Relaxed point defects in AsV3Ag4Hg4O16 (Pm)

Each is one defect in a periodic cell, named by the atoms that it adds and removes. Nearby atoms may have rearranged, and its site needn't be the most stable one. Unless it was free, the lattice is the bulk crystal's, which may come from another functional.

V in place of one O atom (Ag16As4Hg16O63V13, charge +4, atomic moments summing to 0.9 μB), loosely relaxed in r2SCAN:
112
Lattice="-10.1851 -7.1687 -0.0216 10.1851 -7.1687 0.0216 0.0038 -7.1687 10.8928" pbc="T T T"
Hg -0.156 -12.555 0.062
Ag -3.478 -10.737 0.121
V 6.935 -7.214 0.144
Ag -3.591 -3.763 0.194
V -3.423 -7.057 0.322
O 8.703 -7.177 0.457
O -1.687 -6.993 0.498
O 6.284 -8.663 0.813
O 6.276 -5.82 0.882
O -3.953 -8.595 0.992
O -1.289 -3.576 1.124
O -4.146 -5.757 1.167
O -1.365 -10.867 1.34
O 3.295 -10.99 1.524
O 3.695 -3.617 1.546
O -8.831 -8.719 1.622
O 1.293 -8.595 1.577
O 1.341 -5.739 1.668
O 1.126 -12.97 2.111
O 3.617 -7.243 2.151
As 1.911 -7.177 2.352
O -6.898 -6.872 2.421
V 2.808 -12.198 2.634
As 1.608 -14.591 2.658
Hg -5.06 -8.95 2.71
Hg 5.077 -5.342 2.673
Ag -1.515 -14.336 2.838
Hg 5.318 -8.861 2.755
Ag -1.43 -7.228 2.789
Ag 1.596 -3.703 2.766
V -1.588 -3.538 2.813
V -1.764 -10.834 3.002
O -3.476 -10.846 3.219
O 6.88 -10.581 3.207
Hg 5.386 -12.427 3.515
O 9.313 -9.293 3.486
Ag 1.176 -9.805 3.601
O -0.98 -4.992 3.558
O -1.114 -9.367 3.721
O -1.102 -12.249 3.789
O 6.494 -7.168 3.931
O 1.482 -7.355 3.995
O -3.526 -7.14 3.97
O 1.361 -14.642 4.312
O 2.364 -11.585 4.297
O -6.242 -9.251 4.404
O -6.27 -12.106 4.481
O 3.978 -9.269 4.52
V 3.805 -10.826 5.119
O -8.58 -10.699 5.101
V -6.849 -10.675 5.239
Ag 3.705 -14.281 5.326
Ag 3.514 -7.07 5.321
Hg 0.13 -5.483 5.313
Ag -3.766 -10.75 5.529
Hg -0.116 -16.193 5.559
V -3.393 -14.374 5.614
Hg -0.096 -12.642 5.582
Ag 6.602 -10.722 5.634
V -3.283 -7.132 5.676
Hg -0.387 -9.016 5.854
O -1.695 -14.445 5.977
O -1.578 -7.062 6.029
O -4.032 -12.942 6.311
O -3.929 -8.562 6.338
O 6.059 -8.62 6.345
O 6.117 -12.878 6.368
O -1.601 -10.809 6.625
O 8.686 -10.624 6.651
O 3.754 -10.901 6.767
O -6.359 -10.665 6.896
O 1.204 -12.879 7.208
O 1.28 -8.692 7.217
O 1.118 -5.837 7.2
O 1.141 -15.743 7.348
O 3.494 -14.318 7.628
O -6.717 -14.341 7.671
Ag 1.555 -17.972 7.964
As 1.801 -14.315 7.971
As 1.777 -7.221 7.97
Hg -5.129 -12.521 8.142
Ag 1.82 -10.8 8.121
Hg 5.04 -16.11 8.221
V -1.842 -17.818 8.329
Hg -5.06 -16.029 8.282
Ag -1.767 -14.284 8.323
Hg 5.194 -12.57 8.301
V -1.95 -10.745 8.335
Ag -1.473 -7.083 8.367
O -3.668 -10.713 8.715
O 6.621 -10.666 8.66
O -1.209 -19.252 8.98
O -1.269 -12.144 9.046
O -1.248 -9.306 8.956
O -1.208 -16.403 9.13
O 6.48 -14.377 9.373
O -3.9 -14.186 9.549
O -8.816 -14.364 9.598
O 1.504 -14.193 9.634
O -6.427 -12.208 9.902
O 3.686 -16.574 10
O -6.254 -16.479 10.036
O 3.983 -12.138 10.007
O 1.336 -18.112 10.332
O 1.568 -10.763 10.433
V 3.029 -18.008 10.592
Ag 3.723 -14.345 10.661
Hg 0.006 -9.017 10.746
Hg -0.025 -15.993 10.82
Ag -6.594 -14.363 10.807
Hg 0.004 -12.552 10.812
V 3.295 -10.75 10.773

V in place of one Ag atom (Ag15As4Hg16O64V13, charge +4), loosely relaxed in r2SCAN:
112
Lattice="-10.1851 -7.1687 -0.0216 10.1851 -7.1687 0.0216 0.0038 -7.1687 10.8928" pbc="T T T"
V 6.828 -7.167 0.224
V -3.517 -7.166 0.318
O 8.549 -7.168 0.493
O -4.252 -8.611 0.855
O -4.247 -5.719 0.856
O 6.191 -8.611 0.965
O 6.192 -5.725 0.966
O -1.538 -10.521 1.186
O -1.537 -3.82 1.189
O -1.927 -7.169 1.347
O 3.657 -10.719 1.499
O 3.654 -3.622 1.501
O 1.027 -12.913 1.837
O -9.158 -8.593 1.814
O 1.048 -8.581 1.75
O 1.051 -5.76 1.752
O 3.401 -7.172 2.233
O -6.832 -7.169 2.265
As 1.656 -14.338 2.533
As 1.719 -7.172 2.471
Hg -5.389 -9.086 2.636
Hg 4.798 -12.421 2.659
Ag 1.501 -10.741 2.654
Hg 5.099 -8.954 2.736
Hg 5.095 -5.385 2.736
Ag 1.496 -3.597 2.654
Ag -1.591 -14.335 2.777
V -1.794 -10.455 2.844
V -1.792 -3.883 2.848
V -1.831 -7.169 3.055
O 6.727 -10.969 3.248
O -3.46 -10.536 3.223
O -1.2 -8.752 3.49
O -1.198 -5.586 3.491
O -0.981 -11.729 3.609
O 9.207 -9.776 3.63
O -3.426 -7.166 3.759
O -3.559 -14.336 3.964
O 1.335 -7.172 4.139
O 1.28 -14.339 4.196
O -6.136 -12.181 4.515
O 4.052 -9.328 4.536
O 3.916 -12.183 4.589
O -6.269 -9.325 4.566
O -8.598 -10.857 5.007
O 1.588 -10.65 5.029
Ag 3.515 -14.339 5.271
V -6.856 -10.793 5.269
V 3.331 -10.714 5.291
Ag 3.531 -7.171 5.323
Hg 0.024 -16.144 5.412
Hg 0.025 -12.53 5.412
Ag -3.482 -10.815 5.532
Hg 0.136 -8.943 5.515
Hg 0.136 -5.396 5.514
V -3.208 -14.337 5.646
Ag 6.703 -10.692 5.555
V -3.246 -7.168 5.645
O -1.468 -14.337 5.911
O -1.529 -7.168 5.85
O 6.284 -12.936 6.331
O -3.903 -8.569 6.306
O -3.857 -15.753 6.399
O -3.856 -12.922 6.4
O -1.274 -10.659 6.638
O 8.908 -10.849 6.659
O -6.418 -10.772 6.921
O 3.767 -10.734 6.944
O 1.249 -15.762 7.214
O 1.249 -12.915 7.215
O 1.177 -8.583 7.445
O 1.183 -5.758 7.441
O -6.65 -14.342 7.676
O 3.56 -14.339 7.662
As 1.857 -14.339 7.931
Ag 1.6 -17.887 8.114
Hg -5.097 -12.526 8.123
Ag 1.604 -10.791 8.115
Hg -5.109 -8.984 8.149
Hg 5.09 -8.983 8.147
As 1.862 -7.171 8.103
Hg 5.075 -12.525 8.175
V -1.744 -17.956 8.306
Ag -1.467 -14.339 8.26
V -1.742 -10.722 8.306
Ag -1.61 -7.171 8.258
O 6.706 -10.786 8.533
O -3.478 -10.722 8.509
O -1.183 -19.378 9.092
O -1.109 -16.517 9.06
O -1.11 -12.162 9.062
O -1.184 -9.301 9.095
O 6.438 -14.336 9.441
O -3.393 -14.336 9.547
O 1.479 -14.34 9.595
O -8.618 -14.337 9.76
O -6.238 -12.156 9.914
O 3.948 -9.361 9.936
O 3.91 -16.497 9.98
O 3.904 -12.188 9.984
O 1.553 -17.959 10.47
O 1.551 -10.72 10.47
V 3.281 -17.926 10.706
Hg 0.105 -16.077 10.749
V 3.278 -10.757 10.707
Hg 0.045 -19.78 10.819
Ag -6.448 -14.342 10.751
Ag 3.678 -14.344 10.765
Hg 0.104 -12.6 10.752
Hg 0.048 -8.893 10.817
Ag -3.571 -17.954 10.858
Ag -3.566 -10.717 10.858

V in place of one Ag atom (Ag15As4Hg16O64V13, charge +3, atomic moments summing to 0.9 μB), loosely relaxed in r2SCAN:
112
Lattice="-10.1851 -7.1687 -0.0216 10.1851 -7.1687 0.0216 0.0038 -7.1687 10.8928" pbc="T T T"
V 6.838 -7.164 0.193
V -3.404 -7.165 0.396
O 8.562 -7.165 0.475
O -4.173 -8.61 0.92
O 6.196 -8.6 0.934
O -4.17 -5.718 0.921
O 6.196 -5.73 0.936
O -1.516 -10.569 1.198
O -1.517 -3.772 1.194
O -1.783 -7.169 1.28
O 3.679 -10.727 1.506
O 3.675 -3.616 1.505
O 1.05 -12.912 1.815
O -9.137 -8.592 1.79
O 1.076 -8.588 1.774
O 1.079 -5.751 1.774
O 3.423 -7.172 2.226
O -6.822 -7.169 2.26
As 1.667 -14.337 2.523
As 1.739 -7.17 2.477
Hg 4.861 -12.456 2.699
Ag 1.521 -10.765 2.666
Hg -5.325 -9.053 2.672
Hg 5.098 -8.956 2.715
Hg 5.094 -5.384 2.716
Ag 1.517 -3.571 2.664
Ag -1.627 -14.326 2.753
V -1.817 -3.824 2.85
V -1.816 -10.518 2.853
V -1.818 -7.17 3.084
O 6.698 -10.857 3.231
O -3.488 -10.648 3.208
O -1.266 -8.851 3.501
O -1.265 -5.49 3.498
O -0.995 -11.802 3.614
O 9.198 -9.716 3.635
O -3.501 -7.167 3.787
O -3.566 -14.335 3.977
O 1.351 -7.172 4.141
O 1.285 -14.339 4.182
O -6.149 -12.184 4.51
O 4.037 -9.33 4.529
O 3.895 -12.183 4.586
O -6.287 -9.33 4.559
O -8.597 -10.856 5.013
O 1.586 -10.653 5.036
Ag 3.512 -14.343 5.286
V -6.857 -10.798 5.273
V 3.327 -10.711 5.297
Ag 3.563 -7.174 5.317
Hg 0.011 -16.14 5.42
Hg 0.013 -12.537 5.423
Ag -3.489 -10.807 5.535
Hg 0.09 -8.951 5.454
Hg 0.092 -5.387 5.452
Ag 6.696 -10.699 5.558
V -3.281 -7.165 5.6
V -3.23 -14.337 5.662
O -1.552 -7.166 5.768
O -1.497 -14.337 5.943
O 6.259 -12.93 6.322
O -3.925 -8.572 6.297
O -3.885 -15.754 6.408
O -3.882 -12.918 6.409
O -1.295 -10.68 6.641
O 8.887 -10.829 6.664
O -6.426 -10.782 6.929
O 3.757 -10.724 6.953
O 1.22 -15.762 7.219
O 1.221 -12.913 7.223
O 1.176 -8.581 7.364
O 1.181 -5.753 7.363
O -6.662 -14.339 7.666
O 3.525 -14.34 7.677
As 1.824 -14.338 7.943
As 1.838 -7.168 8.045
Ag 1.586 -17.903 8.119
Hg -5.088 -12.532 8.148
Ag 1.585 -10.769 8.118
Hg -5.106 -8.981 8.135
Hg 5.076 -12.527 8.159
Hg 5.098 -8.976 8.17
Ag -1.615 -7.171 8.196
V -1.744 -17.961 8.314
Ag -1.449 -14.34 8.288
V -1.743 -10.719 8.313
O -3.475 -10.725 8.534
O 6.709 -10.782 8.557
O -1.172 -19.398 9.07
O -1.087 -16.539 9.074
O -1.087 -12.14 9.074
O -1.17 -9.281 9.07
O 6.45 -14.333 9.41
O -3.355 -14.334 9.609
O 1.439 -14.341 9.605
O -8.655 -14.337 9.7
O -6.214 -12.17 9.939
O 3.929 -16.506 9.975
O 3.924 -12.184 9.977
O 3.972 -9.351 9.961
O 1.573 -17.953 10.474
O 1.57 -10.728 10.473
V 3.3 -17.93 10.714
Ag 3.657 -14.346 10.744
V 3.297 -10.758 10.714
Hg 0.046 -19.777 10.807
Hg 0.06 -16.083 10.805
Ag -6.468 -14.345 10.762
Hg 0.06 -12.595 10.807
Hg 0.048 -8.894 10.804
Ag -3.566 -17.929 10.874
Ag -3.564 -10.738 10.872

V in place of one Hg atom (Ag16As4Hg15O64V13, charge +3), loosely relaxed in r2SCAN:
112
Lattice="-10.1851 -7.1687 -0.0216 10.1851 -7.1687 0.0216 0.0038 -7.1687 10.8928" pbc="T T T"
V 3.417 -11.034 0.035
Ag -3.402 -10.821 0.058
V 6.929 -7.216 0.221
V -3.403 -7.247 0.311
O 8.668 -7.237 0.462
O -1.717 -7.123 0.609
O 6.32 -5.773 0.891
O -3.956 -8.75 0.955
O 6.293 -8.587 1.113
O -4.256 -5.963 1.232
O -1.58 -3.71 1.178
O -1.314 -10.836 1.307
O 3.728 -3.661 1.51
O 4.026 -11.394 1.728
O -8.702 -8.521 1.721
O 1.227 -8.548 1.731
O 1.083 -5.702 1.718
O 1.211 -12.882 1.812
O 3.466 -7.042 2.21
O -6.546 -6.906 2.343
As 1.77 -7.082 2.458
As 1.912 -14.244 2.555
Ag 1.306 -10.706 2.631
Hg -5.106 -12.493 2.719
V 5.098 -12.496 2.741
Hg -5.171 -9.017 2.693
Ag 1.578 -3.569 2.665
Ag -1.552 -14.332 2.818
Hg 5.112 -8.862 2.79
V -2.008 -3.728 2.822
Ag -1.414 -7.216 2.908
V -1.764 -10.816 2.961
O 6.354 -11.236 3.104
O -3.5 -10.815 3.197
O 8.607 -9.427 3.596
O -1.197 -5.008 3.59
O -1.107 -12.217 3.735
O -1.112 -9.365 3.681
O -4.139 -6.67 3.776
O -3.733 -14.217 3.957
O 1.365 -7.107 4.108
O 1.468 -14.342 4.193
O 4.091 -12.128 4.284
O -6.311 -9.299 4.463
O 3.949 -9.285 4.457
O -6.335 -12.095 4.577
O 1.65 -10.797 4.945
O -8.716 -10.665 5.012
V 3.354 -10.762 5.156
Hg -0.069 -16.127 5.346
Ag 3.597 -14.237 5.349
V -6.961 -10.675 5.286
Ag 3.534 -7.113 5.279
V -3.463 -6.94 5.432
Hg 0.056 -12.613 5.519
Hg -0.015 -8.92 5.468
Hg 0.009 -5.354 5.455
V -3.305 -14.286 5.616
Ag -3.585 -10.635 5.551
Ag 6.669 -10.642 5.601
O -1.736 -7.017 5.607
O -1.569 -14.424 5.888
O -4.054 -8.388 6.056
O 6.154 -8.52 6.341
O -3.86 -12.841 6.393
O 6.185 -12.779 6.414
O -1.375 -10.682 6.66
O 8.838 -10.708 6.691
O 3.759 -10.8 6.806
O -6.483 -10.644 6.954
O 1.129 -8.56 7.242
O 1.158 -15.78 7.276
O 1.306 -12.937 7.267
O 1.218 -5.696 7.266
O -6.699 -14.378 7.625
O 3.548 -14.457 7.72
As 1.827 -14.402 7.996
As 1.799 -7.146 7.955
Hg -5.12 -12.521 8.086
Ag 1.707 -10.734 8.108
Ag -1.704 -7.197 8.076
Hg 5.026 -16.14 8.167
Hg 5.085 -8.972 8.173
V -1.739 -17.916 8.349
Ag 1.605 -17.877 8.269
Ag -1.683 -14.373 8.268
Hg 5.111 -12.54 8.253
V -1.818 -10.685 8.31
O -3.592 -10.577 8.528
O 6.721 -10.705 8.623
O -1.156 -19.394 9.026
O -1.251 -12.157 9.042
O -1.136 -9.307 9.068
O -1.082 -16.512 9.152
O 6.453 -14.477 9.453
O -3.739 -14.331 9.54
O -8.716 -14.334 9.603
O 1.511 -14.351 9.665
O -6.202 -12.328 9.93
O 3.914 -12.255 9.984
O 3.995 -9.42 9.984
O 4.147 -16.779 10.392
O 1.575 -10.733 10.471
O 1.723 -18.042 10.682
Ag 3.724 -14.497 10.73
V 3.309 -10.815 10.736
Ag -6.57 -14.476 10.788
Hg -0.036 -12.568 10.774
Ag -3.473 -10.594 10.826
Hg 0.146 -8.886 10.85
Hg 0.007 -19.763 10.856
Hg 0.065 -16.066 10.868

V in place of one Hg atom (Ag16As4Hg15O64V13, charge +2, atomic moments summing to 0.9 μB), loosely relaxed in r2SCAN:
112
Lattice="-10.1851 -7.1687 -0.0216 10.1851 -7.1687 0.0216 0.0038 -7.1687 10.8928" pbc="T T T"
V 3.407 -11.028 0.028
Hg 0.046 -8.919 0.005
Ag -3.523 -3.625 -0.008
Hg 0.093 -1.76 0.011
Ag -3.451 -10.82 0.078
V 6.924 -7.26 0.217
V -3.397 -7.211 0.286
O 8.666 -7.252 0.462
O -1.686 -7.134 0.553
O 6.306 -5.815 0.881
O -3.961 -8.707 0.974
O 6.309 -8.648 1.086
O -4.148 -5.871 1.122
O -1.509 -3.685 1.18
O -1.327 -10.84 1.274
O 3.714 -3.694 1.51
O 4.001 -11.377 1.711
O -8.688 -8.531 1.729
O 1.114 -5.722 1.725
O 1.175 -12.897 1.811
O 1.236 -8.568 1.755
O 3.478 -7.071 2.227
O -6.552 -6.883 2.322
As 1.783 -7.101 2.478
As 1.91 -14.243 2.551
Hg -5.103 -12.522 2.715
V 5.072 -12.523 2.743
Ag 1.381 -10.731 2.661
Hg -5.162 -9.013 2.687
Ag 1.551 -3.582 2.673
Ag -1.531 -14.324 2.822
Hg 5.144 -8.926 2.788
V -1.968 -3.71 2.827
V -1.764 -10.812 2.934
Ag -1.435 -7.183 2.865
O 6.437 -11.18 3.127
O -3.496 -10.839 3.183
O 8.679 -9.4 3.592
O -1.133 -9.347 3.641
O -1.136 -4.992 3.598
O -1.095 -12.202 3.716
O -4.112 -6.652 3.782
O -3.718 -14.214 3.959
O 1.377 -7.118 4.129
O 1.477 -14.333 4.194
O 4.069 -12.08 4.355
O -6.302 -9.276 4.442
O 3.936 -9.254 4.458
O -6.315 -12.079 4.579
O 1.636 -10.774 4.988
O -8.693 -10.654 5.02
V 3.353 -10.724 5.196
Hg -0.066 -16.113 5.34
V -6.945 -10.655 5.28
Ag 3.561 -7.095 5.288
Ag 3.605 -14.219 5.355
Hg -0.021 -8.913 5.43
V -3.466 -6.937 5.444
Hg 0.052 -12.586 5.523
Ag -3.577 -10.627 5.534
Ag 6.661 -10.633 5.519
Hg 0.004 -5.353 5.465
V -3.301 -14.274 5.62
O -1.741 -7.038 5.616
O -1.565 -14.391 5.897
O -4.077 -8.385 6.068
O 6.171 -8.509 6.346
O -3.872 -12.826 6.391
O 6.214 -12.783 6.451
O -1.386 -10.68 6.652
O 8.807 -10.698 6.688
O 3.778 -10.741 6.85
O -6.478 -10.612 6.948
O 1.095 -8.542 7.231
O 1.143 -15.761 7.261
O 1.298 -12.919 7.278
O 1.214 -5.686 7.269
O -6.717 -14.385 7.632
O 3.534 -14.455 7.725
As 1.818 -14.389 7.995
As 1.781 -7.146 7.96
Hg -5.106 -12.531 8.104
Ag 1.666 -10.704 8.098
Ag -1.684 -7.223 8.094
Hg 5.04 -16.141 8.187
Hg 5.094 -12.529 8.246
Hg 5.082 -8.97 8.18
V -1.758 -17.92 8.346
Ag 1.605 -17.858 8.259
Ag -1.657 -14.389 8.283
V -1.824 -10.696 8.309
O -3.587 -10.598 8.548
O 6.706 -10.692 8.642
O -1.177 -19.406 9.013
O -1.254 -12.172 9.025
O -1.07 -16.532 9.145
O -1.137 -9.324 9.073
O 6.458 -14.511 9.447
O -3.766 -14.343 9.509
O -8.743 -14.346 9.604
O 1.49 -14.361 9.661
O -6.252 -12.328 9.901
O 3.892 -12.273 9.975
O 3.975 -9.441 9.999
O 4.133 -16.774 10.366
O 1.549 -10.748 10.475
O 1.708 -18.032 10.68
Ag 3.695 -14.5 10.746
V 3.285 -10.836 10.74
Hg 0.004 -19.768 10.836
Ag -6.566 -14.479 10.774
Hg -0.042 -12.581 10.784

As in place of one O atom (Ag16As5Hg16O63V12, charge +1), loosely relaxed in r2SCAN:
112
Lattice="-10.1851 -7.1687 -0.0216 10.1851 -7.1687 0.0216 0.0038 -7.1687 10.8928" pbc="T T T"
Hg 0.016 -12.53 0.031
Hg -0.008 -8.959 0.02
Hg 0.02 -5.363 0.033
Ag -3.547 -3.502 0.026
Ag -3.498 -10.701 0.075
V -3.273 -7.083 0.1
V 6.86 -7.067 0.111
O -1.529 -7.106 0.353
O 8.581 -7.083 0.414
O -3.9 -8.509 0.813
O 6.224 -8.511 0.757
O -3.904 -5.654 0.839
O 6.219 -5.683 0.935
O -1.346 -10.709 1.211
O -1.353 -3.571 1.176
O 3.752 -10.663 1.497
O -6.505 -10.712 1.639
O -9.174 -8.628 1.748
O 1.228 -12.936 1.8
O 1.201 -8.691 1.877
O 1.21 -5.847 1.906
O -6.8 -7.358 2.22
O 3.529 -7.292 2.31
As 1.701 -14.424 2.507
Hg -5.104 -8.971 2.619
As 1.824 -7.277 2.597
Hg 5.1 -8.965 2.698
Ag -1.43 -7.216 2.697
Hg -5.05 -5.39 2.653
Hg 5.079 -5.368 2.736
Ag 1.48 -3.604 2.7
Ag -1.6 -14.373 2.775
Ag 1.821 -10.855 2.807
V -1.768 -3.548 2.848
V -1.76 -10.745 2.888
O -3.49 -10.715 3.119
O 6.688 -10.572 3.113
O -1.156 -12.196 3.594
O 9.109 -9.347 3.629
O -1.234 -5.023 3.602
O -1.094 -9.345 3.668
O -3.473 -7.465 3.868
O 6.457 -7.264 3.999
O 1.269 -14.39 4.155
O 1.488 -7.28 4.267
O -6.3 -12.345 4.504
O -6.098 -9.591 4.511
O 4.072 -9.413 4.734
As 4.256 -12.772 4.978
O -8.606 -10.737 5.044
O 1.639 -10.868 5.097
V -6.873 -10.908 5.281
Hg 0.054 -5.433 5.294
Ag 6.793 -10.482 5.436
Ag 3.726 -7.262 5.375
Hg -0.003 -16.146 5.536
Ag 3.222 -14.963 5.524
Hg -0.038 -12.582 5.462
Ag -3.569 -10.716 5.465
Hg -0.024 -8.94 5.469
V -3.319 -7.205 5.519
V -3.291 -14.339 5.643
V 3.264 -10.605 5.612
O -1.544 -14.382 5.896
O 5.894 -12.827 5.872
O -1.681 -7.039 5.991
O -3.89 -12.873 6.307
O -4.017 -8.541 6.34
O -3.95 -15.689 6.5
O -1.389 -10.749 6.585
O 8.831 -10.741 6.634
O -6.434 -10.867 6.947
O 1.181 -5.78 7.144
O 1.474 -15.685 7.206
O 3.749 -10.74 7.247
O 1.289 -8.633 7.153
O 1.163 -12.876 7.32
O -6.685 -14.321 7.723
As 1.796 -7.173 7.922
O 3.542 -14.147 8.015
Ag 1.587 -17.964 8.12
As 1.824 -14.248 8.088
Hg 5.059 -16.106 8.163
Hg -5.078 -12.515 8.156
V -1.757 -17.897 8.291
Hg -5.05 -16.083 8.346
Ag -1.478 -14.259 8.265
Hg 5.148 -12.481 8.319
V -1.809 -10.716 8.263
Ag 1.472 -10.729 8.259
Ag -1.445 -7.078 8.292
O 6.68 -10.831 8.589
O -3.537 -10.712 8.551
O -1.036 -19.262 9.041
O -1.165 -16.452 9.009
O -1.161 -12.097 9.036
O -1.152 -9.269 8.961
O -3.707 -14.238 9.325
O 6.472 -14.167 9.308
O -8.845 -14.346 9.533
O 1.299 -14.341 9.699
O 3.91 -16.485 9.933
O -6.272 -12.146 9.99
O -6.28 -16.492 10.078
O 3.876 -12.146 10.203
O 1.549 -17.891 10.478
O 1.505 -10.766 10.597
V 3.282 -17.884 10.727
Ag -6.675 -14.272 10.76
Ag 3.602 -14.348 10.82
Hg -0.081 -8.93 10.816
V 3.246 -10.726 10.881

As in place of one O atom (Ag16As5Hg16O63V12, charge +3), loosely relaxed in r2SCAN:
112
Lattice="-10.1851 -7.1687 -0.0216 10.1851 -7.1687 0.0216 0.0038 -7.1687 10.8928" pbc="T T T"
Hg 0.031 -12.549 0.003
Ag -3.555 -10.699 0.035
Ag 3.545 -7.221 0.015
V 3.219 -3.548 0.012
Hg -0.087 -1.732 0.013
V -3.263 -7.094 0.101
V 6.866 -7.116 0.091
Ag -3.607 -3.53 0.104
Hg -0.023 -5.344 0.195
O -1.503 -7.118 0.325
O 8.601 -7.102 0.395
O -3.871 -8.53 0.787
O 6.239 -8.526 0.781
O -3.9 -5.691 0.888
O 6.188 -5.71 0.859
O -1.394 -10.79 1.069
O -1.393 -3.516 1.247
O 3.738 -10.667 1.509
O -6.468 -10.678 1.639
O 1.382 -12.844 1.697
O 1.234 -8.664 1.749
O -9.209 -8.479 1.908
O 1.264 -5.818 1.987
O -6.661 -7.347 2.058
As 1.869 -14.3 2.447
O 3.513 -7.333 2.469
Hg -5.074 -9.016 2.645
As 1.78 -7.315 2.627
Ag -1.471 -7.199 2.681
Hg -5.099 -5.404 2.675
Hg 5.1 -5.376 2.658
Ag 1.518 -3.491 2.741
Ag -1.614 -14.454 2.756
V -1.759 -10.801 2.756
Ag 1.678 -10.758 2.794
Hg 5.017 -9.001 2.79
V -1.823 -3.525 2.916
O -3.476 -10.746 3.096
O 6.629 -10.492 3.209
O -1.06 -9.377 3.42
O -1.102 -12.23 3.489
O -1.344 -5.043 3.621
O 9.137 -9.385 3.721
O -3.503 -7.554 3.877
O 6.494 -7.306 4.02
O 1.646 -14.101 4.135
O 1.338 -7.406 4.275
O -6.188 -12.143 4.438
O -6.244 -9.363 4.558
As 4.366 -12.43 5.086
O -8.609 -10.783 5.087
O 1.679 -10.836 5.123
O 3.908 -9.234 5.05
Hg 0.067 -5.461 5.224
Hg -0.015 -12.604 5.341
V -6.863 -10.79 5.286
Ag 3.864 -7.019 5.256
Ag -3.558 -10.823 5.43
Hg -0.272 -9.018 5.43
Ag 3.248 -14.627 5.525
Ag 6.565 -10.646 5.545
V -3.297 -7.325 5.521
Hg -0.045 -16.221 5.642
V -3.245 -14.396 5.657
O -1.5 -14.401 5.902
O 5.91 -12.935 5.862
O -1.645 -7.154 5.964
V 2.706 -9.85 6.068
O -3.872 -12.94 6.321
O -3.997 -8.646 6.34
O -3.878 -15.774 6.509
O 8.719 -10.827 6.578
O -1.347 -10.73 6.564
O -6.38 -10.832 6.938
O 1.494 -8.67 6.973
O 1.543 -15.79 7.144
O 1.168 -5.868 7.105
O 1.105 -13.015 7.211
O 3.474 -10.703 7.319
O -6.603 -14.316 7.655
O 3.549 -14.167 7.776
As 1.891 -7.196 7.873
As 1.819 -14.334 8.021
Ag 1.654 -18.073 8.114
V -1.818 -17.956 8.244
Hg -5.021 -12.487 8.167
Hg -5.046 -8.982 8.213
Ag -1.463 -14.193 8.281
V -1.722 -10.695 8.276
Ag -1.402 -7.074 8.301
Hg -4.978 -16.093 8.355
Hg 5.059 -12.537 8.436
Ag 1.401 -11.118 8.492
O 6.606 -10.949 8.54
O -3.434 -10.737 8.614
O -1.258 -16.478 8.918
O -1.065 -9.248 8.932
O -1.025 -19.272 9.002
O -0.987 -12.04 9.059
O 6.469 -14.254 9.284
O -3.702 -14.215 9.326
O 1.385 -7.314 9.472
O 1.368 -14.381 9.642
O 3.902 -16.45 9.954
O -6.256 -12.107 9.972
O 3.927 -9.382 10.055
O 3.707 -12.209 10.236
O 1.544 -17.881 10.445
Ag -6.565 -14.285 10.623
V 3.276 -17.867 10.736
O 1.461 -10.672 10.743
Hg -0.043 -16.156 10.811
